Relaxed structures: Fm-3m LaS(100) on C2/c Pd5B2(100)

10 cells of LaS(100) on 6 of Pd5B2(100), with [010] along [021]; the film is strained by −0.6% and −4.7% in the plane and +0.9% along its normal. The learned potential PET-MAD placed the film on the substrate, for up to three pairs of terminations. DFT then relaxed up to 6 Å on each side of the interface, with the rest of the substrate held and the rest of the film rigid, and the same atoms of each slab alone.

The interface (48 B, 40 La, 120 Pd and 40 S atoms), relaxed in r2SCAN+rVV10:
248
Lattice="9.9254 5.4769 0 -9.9254 10.9538 0 0 0 35.84" pbc="T T F"
Pd 3.024 1.745 6.521
Pd -3.028 4.484 6.519
Pd 1.935 4.484 6.519
Pd 6.898 4.484 6.519
Pd -1.939 7.222 6.521
Pd 3.024 7.222 6.521
Pd 7.986 7.222 6.521
Pd -7.99 9.96 6.519
Pd -3.028 9.96 6.519
Pd 1.935 9.96 6.519
Pd -1.939 12.699 6.521
Pd 3.024 12.699 6.521
B 1.202 0.889 6.981
B -1.208 3.627 6.979
B 3.755 3.627 6.979
B -3.76 6.366 6.981
B 1.202 6.366 6.981
B 6.165 6.366 6.981
B -6.17 9.104 6.979
B -1.208 9.104 6.979
B 3.755 9.104 6.979
B -3.76 11.843 6.981
B 1.202 11.843 6.981
B -1.208 14.581 6.979
Pd 0.412 2.589 7.804
Pd -0.416 5.327 7.806
Pd 4.547 5.327 7.806
Pd 9.51 5.326 7.806
Pd -4.551 8.066 7.804
Pd 0.412 8.066 7.804
Pd 5.374 8.066 7.804
Pd -5.378 10.803 7.806
Pd -0.416 10.803 7.806
Pd 4.547 10.803 7.806
Pd -4.551 13.543 7.804
Pd 0.412 13.543 7.804
Pd -2.077 3.368 8.965
Pd 2.886 3.368 8.965
Pd -2.891 6.106 8.965
Pd 2.072 6.106 8.965
Pd 7.034 6.106 8.965
Pd -7.039 8.845 8.965
Pd -2.077 8.845 8.965
Pd 2.886 8.845 8.965
Pd -7.854 11.583 8.965
Pd -2.891 11.583 8.965
Pd 2.072 11.583 8.965
Pd -2.077 14.322 8.965
B 1.472 2.201 10.25
B -1.476 4.939 10.248
B 3.487 4.939 10.248
B 8.449 4.939 10.248
B -3.491 7.677 10.25
B 1.472 7.677 10.25
B 6.434 7.677 10.25
B -6.439 10.416 10.248
B -1.476 10.416 10.248
B 3.487 10.416 10.248
B -3.491 13.154 10.25
B 1.472 13.154 10.25
Pd -0.471 1.368 10.358
Pd 0.468 4.106 10.359
Pd 5.43 4.106 10.359
Pd -5.433 6.845 10.358
Pd -0.471 6.845 10.358
Pd 4.492 6.845 10.358
Pd -4.495 9.583 10.359
Pd 0.468 9.583 10.359
Pd 5.43 9.583 10.359
Pd -5.433 12.321 10.358
Pd -0.471 12.321 10.358
Pd 0.468 15.059 10.359
Pd -2.134 3.311 11.63
Pd 2.829 3.311 11.63
Pd -2.829 6.05 11.63
Pd 2.134 6.05 11.63
Pd 7.097 6.05 11.63
Pd -7.097 8.788 11.63
Pd -2.134 8.788 11.63
Pd 2.829 8.788 11.63
Pd -7.791 11.527 11.63
Pd -2.829 11.527 11.63
Pd 2.134 11.527 11.63
Pd -2.134 14.265 11.63
Pd 9.479 5.29 12.743
Pd -4.517 13.499 12.72
Pd 0.441 2.527 12.814
Pd -0.446 5.249 12.789
Pd 4.516 5.275 12.767
Pd -4.514 8.019 12.821
Pd 0.459 8.02 12.75
Pd 5.407 7.99 12.778
Pd -5.409 10.739 12.782
Pd -0.441 10.746 12.8
Pd 4.511 10.774 12.757
Pd 0.437 13.482 12.754
B -1.457 1.669 13.136
B -3.504 4.409 13.066
B 1.452 4.416 13.096
B 6.417 4.411 13.111
B 3.504 7.143 13.098
B -6.42 7.18 13.132
B -1.44 7.165 13.076
B -8.46 9.895 13.091
B -3.515 9.906 13.139
B 1.465 9.903 13.112
B -6.404 12.639 13.106
B -1.456 12.641 13.106
Pd -2.14 3.263 14.324
Pd -2.823 6.006 14.304
Pd 2.172 5.954 14.34
Pd 7.116 5.984 14.331
Pd -2.13 8.742 14.32
Pd 2.798 8.706 14.318
Pd -7.122 8.756 14.334
Pd 2.171 11.479 14.329
Pd 2.76 3.222 14.351
Pd -2.762 11.45 14.359
Pd -7.765 11.466 14.356
Pd -2.203 14.169 14.356
Pd -0.304 6.861 15.127
Pd 5.27 9.614 15.102
Pd -5.236 12.391 15.11
Pd 0.282 15.114 15.101
Pd 5.244 4.155 15.177
Pd -0.271 12.373 15.227
Pd -0.357 1.386 15.295
Pd 0.304 4.123 15.312
Pd -5.31 6.903 15.296
Pd 4.628 6.861 15.273
Pd -4.627 9.648 15.291
Pd 0.371 9.608 15.263
B -3.888 5.734 16.313
B 3.766 2.952 16.368
B -1.037 8.474 16.366
B 3.914 8.479 16.388
B -8.822 11.21 16.372
B 1.062 5.707 16.454
B -3.84 11.228 16.452
B 0.982 11.181 16.529
B -1.009 13.954 16.461
B -1.036 2.947 16.558
B 5.909 5.687 16.556
Pd -2.932 7.637 16.709
Pd 6.956 7.589 16.709
B -5.763 8.471 16.736
Pd 7.853 4.816 16.78
Pd -2.079 4.857 16.76
Pd 2.917 4.851 16.824
Pd 2.062 7.584 16.798
Pd -6.933 10.295 16.811
Pd 2.885 10.337 16.769
Pd -1.906 10.372 16.801
Pd 2.238 13.051 16.807
Pd 1.891 2.126 16.91
Pd -2.834 13.012 16.936
Pd -0.425 6.864 17.724
Pd 5.296 9.605 17.704
Pd -5.439 12.306 17.705
Pd 0.508 15.072 17.71
Pd 5.339 3.981 17.808
Pd -0.168 12.42 17.886
Pd -0.598 1.314 18.019
Pd 0.214 4.165 18.013
Pd -5.174 6.747 18.011
Pd 4.615 6.882 17.988
Pd 0.402 9.518 18.003
Pd -4.368 9.657 18
La 1.945 6.228 19.607
La -2.931 3.414 19.67
La -2.237 7.334 19.716
La 2.847 10.059 19.715
La -6.362 8.475 19.87
La -1.29 11.097 20.007
La 1.057 2.372 20.092
La 5.922 5.113 20.084
La -5.125 12.287 20.224
La -0.185 14.952 20.201
S -0.541 4.875 20.381
S -4.621 5.935 20.38
S 8.411 6.532 20.431
S 4.387 7.622 20.389
S 0.349 8.666 20.39
S -3.758 9.711 20.443
S 1.264 12.396 20.54
S 3.385 3.877 20.622
S -7.606 10.865 20.637
S -2.62 13.577 20.617
S 0.883 2.397 23.228
S -3.091 3.486 23.166
S 5.851 5.137 23.231
S 1.865 6.235 23.219
S -2.127 7.303 23.166
S -6.123 8.381 23.193
S 2.841 10.035 23.188
S -1.162 11.114 23.209
La -0.613 4.862 23.322
La -4.606 5.932 23.316
La 4.345 7.597 23.326
La 0.36 8.67 23.319
S -5.103 12.235 23.271
S -0.14 14.97 23.262
La 3.355 3.782 23.424
La 8.327 6.513 23.372
La -3.641 9.74 23.365
La -7.582 10.859 23.444
La 1.333 12.479 23.386
La -2.619 13.599 23.437
La 0.858 2.378 26.273
La -3.112 3.474 26.273
S 3.339 3.748 26.269
S -0.631 4.843 26.269
La 5.821 5.117 26.273
S -4.601 5.939 26.269
La 1.851 6.212 26.273
S 8.302 6.486 26.269
La -2.119 7.308 26.273
S 4.332 7.582 26.269
La -6.089 8.403 26.273
S 0.361 8.677 26.269
S -3.609 9.773 26.269
La 2.844 10.046 26.273
S -7.579 10.868 26.269
La -1.127 11.141 26.273
La -5.097 12.237 26.273
S 1.354 12.511 26.269
S -2.616 13.606 26.269
La -0.134 14.975 26.273
La 3.339 3.749 29.103
La -0.631 4.845 29.103
La -4.601 5.94 29.103
La 8.302 6.488 29.103
La 4.332 7.583 29.103
La 0.362 8.679 29.103
La -3.608 9.774 29.103
La -7.579 10.869 29.103
La 1.354 12.512 29.103
La -2.616 13.608 29.103
S 0.858 2.38 29.364
S -3.112 3.476 29.364
S 5.821 5.119 29.364
S 1.851 6.214 29.364
S -2.119 7.31 29.364
S -6.089 8.405 29.364
S 2.843 10.048 29.364
S -1.127 11.143 29.364
S -5.097 12.239 29.364
S -0.134 14.977 29.364

The strained slab of Fm-3m LaS(100) alone (40 La and 40 S atoms), relaxed in r2SCAN+rVV10:
80
Lattice="9.9254 5.4769 0 -9.9254 10.9538 0 0 0 22.4" pbc="T T F"
S 3.348 3.744 6.642
S -0.622 4.84 6.642
S -4.592 5.935 6.642
S 8.311 6.483 6.642
S 4.341 7.578 6.642
S 0.371 8.674 6.642
S -3.6 9.769 6.642
S -7.57 10.864 6.642
S 1.363 12.508 6.642
S -2.607 13.603 6.642
La 0.867 2.375 6.914
La -3.103 3.47 6.914
La 5.83 5.113 6.914
La 1.859 6.209 6.914
La -2.111 7.304 6.914
La -6.081 8.4 6.914
La 2.852 10.043 6.914
La -1.118 11.138 6.914
La -5.088 12.233 6.914
La -0.126 14.972 6.914
La 3.349 3.742 9.691
La -0.622 4.837 9.691
La -4.592 5.933 9.691
La 8.311 6.48 9.691
La 4.341 7.576 9.691
La 0.371 8.671 9.691
La -3.599 9.767 9.691
La -7.569 10.862 9.691
La 1.363 12.505 9.691
La -2.607 13.6 9.691
S 0.867 2.373 9.755
S -3.103 3.468 9.755
S 5.83 5.111 9.755
S 1.86 6.207 9.755
S -2.11 7.302 9.755
S -6.08 8.397 9.755
S 2.853 10.04 9.755
S -1.118 11.136 9.755
S -5.088 12.231 9.755
S -0.125 14.97 9.755
La 0.869 2.37 12.669
La -3.101 3.465 12.669
S 3.349 3.74 12.665
S -0.621 4.835 12.665
La 5.832 5.109 12.669
S -4.591 5.93 12.665
La 1.861 6.204 12.669
S 8.312 6.478 12.665
La -2.109 7.299 12.669
S 4.342 7.573 12.665
La -6.079 8.395 12.669
S 0.372 8.669 12.665
S -3.598 9.764 12.665
La 2.854 10.038 12.669
S -7.569 10.86 12.665
La -1.116 11.133 12.669
La -5.086 12.228 12.669
S 1.364 12.503 12.665
S -2.606 13.598 12.665
La -0.124 14.967 12.669
La 3.35 3.741 15.499
La -0.62 4.837 15.499
La -4.591 5.932 15.499
La 8.312 6.48 15.499
La 4.342 7.575 15.499
La 0.372 8.67 15.499
La -3.598 9.766 15.499
La -7.568 10.861 15.499
La 1.365 12.504 15.499
La -2.606 13.6 15.499
S 0.869 2.372 15.759
S -3.102 3.467 15.759
S 5.831 5.11 15.759
S 1.861 6.206 15.759
S -2.109 7.301 15.759
S -6.079 8.397 15.759
S 2.854 10.04 15.759
S -1.116 11.135 15.759
S -5.087 12.231 15.759
S -0.124 14.969 15.759

The interface (48 B, 40 La, 120 Pd and 40 S atoms), relaxed in r2SCAN+rVV10:
248
Lattice="9.9254 5.4769 0 -9.9254 10.9538 0 0 0 36" pbc="T T F"
Pd -2.11 3.353 6.513
Pd 2.853 3.353 6.513
Pd -2.876 6.093 6.512
Pd 2.087 6.093 6.512
Pd 7.049 6.093 6.512
Pd -7.073 8.83 6.513
Pd -2.11 8.83 6.513
Pd 2.853 8.83 6.513
Pd -7.839 11.57 6.512
Pd -2.876 11.57 6.512
Pd 2.087 11.57 6.512
Pd -2.11 14.307 6.513
B 1.514 2.244 7.739
B -1.532 4.983 7.735
B 3.43 4.983 7.735
B 8.393 4.983 7.735
B -3.449 7.721 7.739
B 1.514 7.721 7.739
B 6.476 7.721 7.739
B -6.495 10.46 7.735
B -1.533 10.46 7.735
B 3.43 10.46 7.735
B -3.449 13.198 7.739
B 1.514 13.198 7.739
Pd -0.428 1.39 7.775
Pd 0.41 4.127 7.777
Pd 5.372 4.127 7.777
Pd -5.391 6.866 7.775
Pd -0.428 6.866 7.775
Pd 4.535 6.866 7.775
Pd -4.553 9.604 7.777
Pd 0.41 9.604 7.777
Pd 5.372 9.604 7.777
Pd -5.391 12.343 7.775
Pd -0.428 12.343 7.775
Pd 0.41 15.081 7.777
Pd -2.153 3.335 9.161
Pd 2.81 3.335 9.161
Pd -2.818 6.073 9.159
Pd 2.145 6.073 9.159
Pd 7.107 6.073 9.159
Pd -7.116 8.812 9.161
Pd -2.153 8.812 9.161
Pd 2.81 8.812 9.161
Pd -7.781 11.55 9.159
Pd -2.818 11.55 9.159
Pd 2.144 11.55 9.159
Pd -2.153 14.289 9.161
Pd 0.431 2.566 10.295
Pd -0.435 5.304 10.293
Pd 4.528 5.304 10.293
Pd 9.49 5.304 10.293
Pd -4.532 8.043 10.295
Pd 0.431 8.043 10.295
Pd 5.394 8.043 10.295
Pd -5.398 10.781 10.293
Pd -0.435 10.781 10.293
Pd 4.528 10.781 10.293
Pd -4.532 13.52 10.295
Pd 0.431 13.52 10.295
B -1.465 1.701 10.633
B -3.502 4.441 10.633
B 1.461 4.441 10.633
B 6.424 4.441 10.633
B -6.428 7.178 10.633
B -1.465 7.178 10.633
B 3.497 7.178 10.633
B -8.464 9.917 10.633
B -3.502 9.917 10.633
B 1.461 9.917 10.633
B -6.428 12.655 10.633
B -1.465 12.655 10.633
Pd -2.127 3.299 11.829
Pd 2.836 3.299 11.829
Pd -2.836 6.038 11.829
Pd 2.127 6.038 11.829
Pd 7.089 6.038 11.829
Pd -7.089 8.776 11.829
Pd -2.127 8.776 11.829
Pd 2.836 8.776 11.829
Pd -7.799 11.515 11.829
Pd -2.836 11.515 11.829
Pd 2.127 11.515 11.829
Pd -2.127 14.253 11.829
Pd -0.355 1.381 12.78
Pd 0.355 4.12 12.78
Pd 5.317 4.12 12.78
Pd -5.317 6.858 12.78
Pd -0.355 6.858 12.78
Pd 4.608 6.858 12.78
Pd -4.608 9.597 12.78
Pd 0.355 9.597 12.78
Pd 5.317 9.597 12.78
Pd -5.317 12.335 12.78
Pd -0.355 12.335 12.78
Pd 0.355 15.073 12.78
B 3.913 2.998 13.949
B 1.057 5.728 13.927
B -3.869 5.751 13.918
B -1.035 8.507 13.945
B 1.078 11.218 13.909
B -1.071 13.959 13.912
B -1.029 2.993 13.974
B 5.932 5.722 14.015
B -6.001 8.474 13.954
B 3.954 8.475 13.954
B -8.853 11.237 13.955
B -3.934 11.217 13.969
Pd 2.014 2.187 14.259
Pd -1.989 4.889 14.304
Pd 2.947 4.884 14.336
Pd 2.051 7.625 14.337
Pd 6.979 7.626 14.251
Pd -2.907 7.665 14.294
Pd -6.962 10.362 14.288
Pd -2.044 10.392 14.348
Pd 2.969 10.364 14.348
Pd 2.027 13.101 14.327
Pd 7.827 4.885 14.371
Pd -2.952 13.116 14.369
Pd -5.258 6.904 15.392
Pd -0.342 6.896 15.448
Pd 0.377 9.688 15.428
Pd -5.352 12.342 15.419
Pd 0.343 15.129 15.387
Pd -0.381 1.446 15.47
Pd 0.377 4.135 15.53
Pd 4.601 6.874 15.486
Pd 5.366 9.608 15.473
Pd -4.559 9.681 15.546
Pd -0.364 12.378 15.469
Pd 5.252 4.098 15.641
B 1.202 7.977 16.413
B 8.743 5.21 16.519
B 1.16 13.455 16.541
B 3.904 10.721 16.555
B -3.857 13.362 16.625
Pd -2.882 6.091 16.747
B -3.848 7.997 16.714
Pd -6.886 8.738 16.728
Pd -7.942 11.661 16.659
Pd -2.09 3.328 16.772
B -0.998 5.24 16.758
B 3.9 5.245 16.812
Pd 6.842 6.056 16.8
B -0.979 10.709 16.782
Pd 2.015 6.071 16.872
B 5.908 8.002 16.905
Pd -1.95 8.819 16.866
Pd 3.03 8.819 16.869
B -5.955 10.709 16.859
Pd 2.063 11.53 16.851
Pd -1.994 14.276 16.899
B 0.882 2.456 16.999
Pd 2.843 3.395 16.989
Pd -2.869 11.551 17.012
Pd -5.272 6.793 17.998
Pd 0.541 9.413 18.025
Pd -5.32 12.534 18.027
Pd 0.502 15.054 17.973
Pd -0.689 1.19 18.098
Pd -0.285 6.809 18.108
Pd -0.203 12.329 18.105
Pd 0.172 4.009 18.234
Pd 4.498 6.855 18.176
Pd 5.405 9.699 18.156
Pd -4.352 9.47 18.252
Pd -6.946 10.451 18.772
La 5.957 4.22 19.042
La -2.337 6.617 19.809
La 6.98 8.152 19.911
La 2.823 9.383 19.875
La -1.396 10.512 19.896
La 1.973 5.578 19.995
La 1.154 1.726 20.148
La -6.275 7.765 20.268
S 0.274 8.019 20.396
La -0.16 14.305 20.391
S -4.654 5.163 20.545
S 8.363 5.802 20.465
S 3.564 3.265 20.646
S -0.575 4.216 20.59
S 4.44 6.892 20.589
S -3.706 9.04 20.631
La -5.06 11.618 20.631
S 1.213 11.744 20.61
S -2.656 13.064 20.746
S -7.617 10.192 20.96
S 0.883 1.74 23.34
S 1.861 5.583 23.315
S -2.142 6.634 23.321
S 6.844 8.288 23.317
S 2.825 9.364 23.317
S -1.168 10.463 23.329
S -6.116 7.704 23.378
La 0.335 8.013 23.428
S -0.13 14.312 23.423
La 3.365 3.133 23.522
La -0.616 4.199 23.479
S 5.856 4.476 23.487
La -4.607 5.241 23.487
La 8.317 5.845 23.471
La 4.358 6.921 23.461
La -3.627 9.078 23.542
S -5.091 11.585 23.517
La 1.322 11.81 23.521
La -2.611 12.957 23.579
La -7.574 10.209 23.653
La 0.858 1.716 26.425
S 3.338 3.086 26.421
S -0.632 4.181 26.421
La 5.82 4.455 26.425
S -4.602 5.277 26.421
La 1.85 5.55 26.425
S 8.301 5.824 26.421
La -2.12 6.646 26.425
S 4.331 6.92 26.421
La -6.09 7.741 26.425
S 0.361 8.015 26.421
La 6.813 8.289 26.425
S -3.61 9.111 26.421
La 2.843 9.384 26.425
S -7.58 10.206 26.421
La -1.127 10.48 26.425
La -5.097 11.575 26.425
S 1.353 11.849 26.421
S -2.617 12.944 26.421
La -0.135 14.313 26.425
La 3.339 3.088 29.255
La -0.631 4.183 29.255
La -4.602 5.278 29.255
La 8.301 5.826 29.255
La 4.331 6.921 29.255
La 0.361 8.017 29.255
La -3.609 9.112 29.255
La -7.579 10.208 29.255
La 1.354 11.851 29.255
La -2.617 12.946 29.255
S 0.858 1.718 29.516
S 5.82 4.457 29.516
S 1.85 5.552 29.516
S -2.12 6.648 29.516
S -6.09 7.743 29.516
S 6.813 8.291 29.516
S 2.843 9.386 29.516
S -1.127 10.482 29.516
S -5.098 11.577 29.516
S -0.135 14.315 29.516

The interface (48 B, 40 La, 120 Pd and 40 S atoms), relaxed in r2SCAN+rVV10:
248
Lattice="9.9254 5.4769 0 -9.9254 10.9538 0 0 0 38.4" pbc="T T F"
Pd 0.361 2.635 7.611
Pd -0.366 5.372 7.609
Pd 4.597 5.372 7.609
Pd 9.56 5.372 7.609
Pd -4.602 8.112 7.611
Pd 0.361 8.112 7.611
Pd 5.324 8.112 7.611
Pd -5.329 10.849 7.609
Pd -0.366 10.849 7.609
Pd 4.597 10.849 7.609
Pd -4.602 13.589 7.611
Pd 0.361 13.589 7.611
Pd 2.892 1.833 8.741
Pd -2.893 4.571 8.741
Pd 2.07 4.571 8.741
Pd 7.033 4.571 8.741
Pd -2.071 7.31 8.741
Pd 2.892 7.31 8.741
Pd 7.855 7.31 8.741
Pd -7.856 10.048 8.741
Pd -2.893 10.048 8.741
Pd 2.07 10.048 8.741
Pd -2.071 12.787 8.741
Pd 2.892 12.787 8.741
B 0.939 0.979 8.884
B -0.939 3.718 8.884
B 4.024 3.718 8.884
B -4.024 6.456 8.884
B 0.939 6.455 8.884
B 5.901 6.455 8.884
B -5.902 9.195 8.884
B -0.939 9.195 8.884
B 4.024 9.195 8.884
B -4.024 11.932 8.884
B 0.939 11.932 8.884
B -0.939 14.672 8.884
Pd 0.321 2.498 10.263
Pd -0.318 5.237 10.262
Pd 4.645 5.237 10.262
Pd -4.641 7.975 10.263
Pd 0.321 7.975 10.263
Pd 5.284 7.975 10.263
Pd -5.28 10.714 10.262
Pd -0.318 10.714 10.262
Pd 4.645 10.714 10.262
Pd -4.641 13.452 10.263
Pd 0.321 13.452 10.263
Pd -0.318 16.191 10.262
Pd -2.153 3.349 11.177
Pd 2.809 3.349 11.177
Pd -2.808 6.086 11.178
Pd 2.155 6.086 11.178
Pd 7.118 6.086 11.178
Pd -7.116 8.826 11.177
Pd -2.153 8.826 11.177
Pd 2.809 8.826 11.177
Pd -7.771 11.563 11.178
Pd -2.808 11.562 11.178
Pd 2.155 11.562 11.178
Pd -2.153 14.303 11.177
B 1.47 2.194 12.405
B -1.472 4.932 12.411
B 3.491 4.932 12.411
B 8.453 4.932 12.411
B -3.493 7.671 12.405
B 1.47 7.671 12.405
B 6.433 7.671 12.405
B -6.435 10.409 12.411
B -1.472 10.409 12.411
B 3.491 10.409 12.411
B -3.493 13.148 12.405
B 1.47 13.148 12.405
Pd -0.459 1.353 12.659
Pd 0.459 4.092 12.659
Pd 5.422 4.092 12.659
Pd -5.422 6.83 12.659
Pd -0.459 6.83 12.659
Pd 4.504 6.83 12.659
Pd -4.504 9.569 12.659
Pd 0.459 9.569 12.659
Pd 5.422 9.569 12.659
Pd -5.422 12.307 12.659
Pd -0.459 12.307 12.659
Pd 0.459 15.046 12.659
Pd -2.134 3.311 13.88
Pd 2.829 3.311 13.88
Pd -2.829 6.05 13.88
Pd 2.134 6.05 13.88
Pd 7.097 6.05 13.88
Pd -7.097 8.788 13.88
Pd -2.134 8.788 13.88
Pd 2.829 8.788 13.88
Pd -7.791 11.527 13.88
Pd -2.829 11.527 13.88
Pd 2.134 11.527 13.88
Pd -2.134 14.265 13.88
Pd 0.454 7.98 15.146
Pd 0.49 2.506 15.182
B -3.512 4.416 15.229
B 6.425 4.421 15.212
Pd -0.468 5.236 15.169
Pd 4.49 5.239 15.211
Pd 9.46 5.25 15.175
B 3.496 7.162 15.236
Pd -4.503 7.99 15.187
Pd 5.433 7.975 15.197
B 1.448 9.891 15.23
Pd -5.436 10.737 15.21
Pd -0.493 10.726 15.184
Pd 4.468 10.705 15.2
B -6.432 12.649 15.228
Pd -4.486 13.462 15.233
Pd 0.459 13.47 15.163
B -1.458 1.682 15.265
B 1.488 4.424 15.302
B -6.436 7.149 15.256
B -1.49 7.141 15.274
B -8.449 9.919 15.266
B -3.498 9.9 15.251
B -1.477 12.641 15.27
Pd -2.077 3.269 16.534
Pd 2.939 3.27 16.547
Pd -2.957 5.982 16.541
Pd 7.018 5.976 16.546
Pd -7.036 8.739 16.539
Pd -2.103 8.724 16.54
Pd -2.934 11.491 16.548
Pd 2.017 11.471 16.528
Pd 2.052 6.039 16.564
Pd 2.856 8.711 16.564
Pd -7.798 11.477 16.591
Pd -2.061 14.218 16.567
Pd -0.433 6.782 17.646
Pd 0.383 9.503 17.649
Pd -0.402 1.346 17.653
Pd 0.435 4.093 17.686
Pd -5.435 6.801 17.684
Pd 4.54 6.778 17.699
Pd 5.323 9.51 17.75
Pd -0.458 12.263 17.747
Pd 0.499 15.018 17.678
Pd -4.592 9.586 17.785
Pd 5.447 4.01 17.854
Pd -5.444 12.278 17.918
B -1.14 3.04 18.527
B 6.179 5.77 18.537
B 3.684 8.444 18.532
B -6.221 8.576 18.46
B 1.141 11.192 18.494
B -3.741 11.348 18.492
B -1.116 14.056 18.474
B 3.785 3.083 18.608
B -3.889 5.738 18.582
B 1.131 5.805 18.568
B -1.133 8.434 18.578
B -8.773 11.257 18.562
Pd 1.903 2.23 18.935
Pd -1.993 4.892 18.915
Pd 3.017 4.955 18.944
Pd -3.045 7.592 18.91
Pd 6.913 7.654 18.917
Pd -2.013 10.29 18.901
Pd 8.082 4.958 19.014
Pd 2.984 10.372 18.97
Pd 1.956 13.044 18.982
Pd -2.859 13.134 19.136
Pd 1.865 7.657 19.205
Pd -7.049 10.339 19.275
La -5.371 7.617 20.991
La -0.297 10.472 21.036
La 0.475 14.3 21.081
La -1.373 6.61 21.162
La -4.412 11.428 21.229
La 6.39 4.397 21.289
La 1.513 1.662 21.517
La -2.411 2.782 21.507
La 3.612 9.329 21.496
La 2.551 5.451 21.554
S 1.082 7.997 21.827
S -6.897 10.077 21.831
S 8.948 5.725 21.917
S -1.941 12.861 21.876
S 4.053 2.913 22.014
S 0.052 4.152 21.992
S -3.876 5.283 21.995
S 5.023 6.859 22.003
S -2.907 9.051 21.95
S 2.081 11.861 21.999
S 6.502 4.375 24.634
S -4.414 11.491 24.646
S 1.537 1.636 24.656
S -2.424 2.745 24.661
S 2.54 5.481 24.667
S -1.416 6.583 24.66
S -5.397 7.678 24.697
S 3.538 9.323 24.653
S -0.433 10.413 24.664
S 0.542 14.248 24.66
La 4.03 3 24.847
La 0.054 4.116 24.85
La -3.903 5.227 24.836
La 8.976 5.741 24.817
La 1.05 7.958 24.79
La -2.915 9.039 24.786
La -6.893 10.12 24.776
La 2.04 11.795 24.817
La -1.931 12.865 24.775
La 5.026 6.845 24.853
La 1.547 1.647 27.722
La -2.423 2.743 27.722
S 4.028 3.017 27.718
S 0.058 4.112 27.718
La 6.51 4.386 27.722
S -3.913 5.208 27.718
La 2.54 5.481 27.722
S 8.99 5.755 27.718
La -1.43 6.577 27.722
S 5.02 6.851 27.718
La -5.401 7.672 27.722
S 1.05 7.946 27.718
S -2.92 9.042 27.718
La 3.532 9.315 27.722
S -6.89 10.137 27.718
La -0.438 10.41 27.722
La -4.408 11.506 27.722
S 2.043 11.78 27.718
S -1.927 12.875 27.718
La 0.555 14.244 27.722
La 4.028 3.018 30.552
La 0.058 4.114 30.552
La -3.912 5.209 30.552
La 8.991 5.757 30.552
La 5.021 6.852 30.552
La 1.05 7.948 30.552
La -2.92 9.043 30.552
La -6.89 10.139 30.552
La 2.043 11.782 30.552
La -1.927 12.877 30.552
S 1.547 1.649 30.813
S -2.423 2.745 30.813
S 6.51 4.388 30.813
S 2.54 5.483 30.813
S -1.43 6.579 30.813
S -5.401 7.674 30.813
S 3.532 9.317 30.813
S -0.438 10.412 30.813
S -4.408 11.508 30.813
S 0.555 14.246 30.813
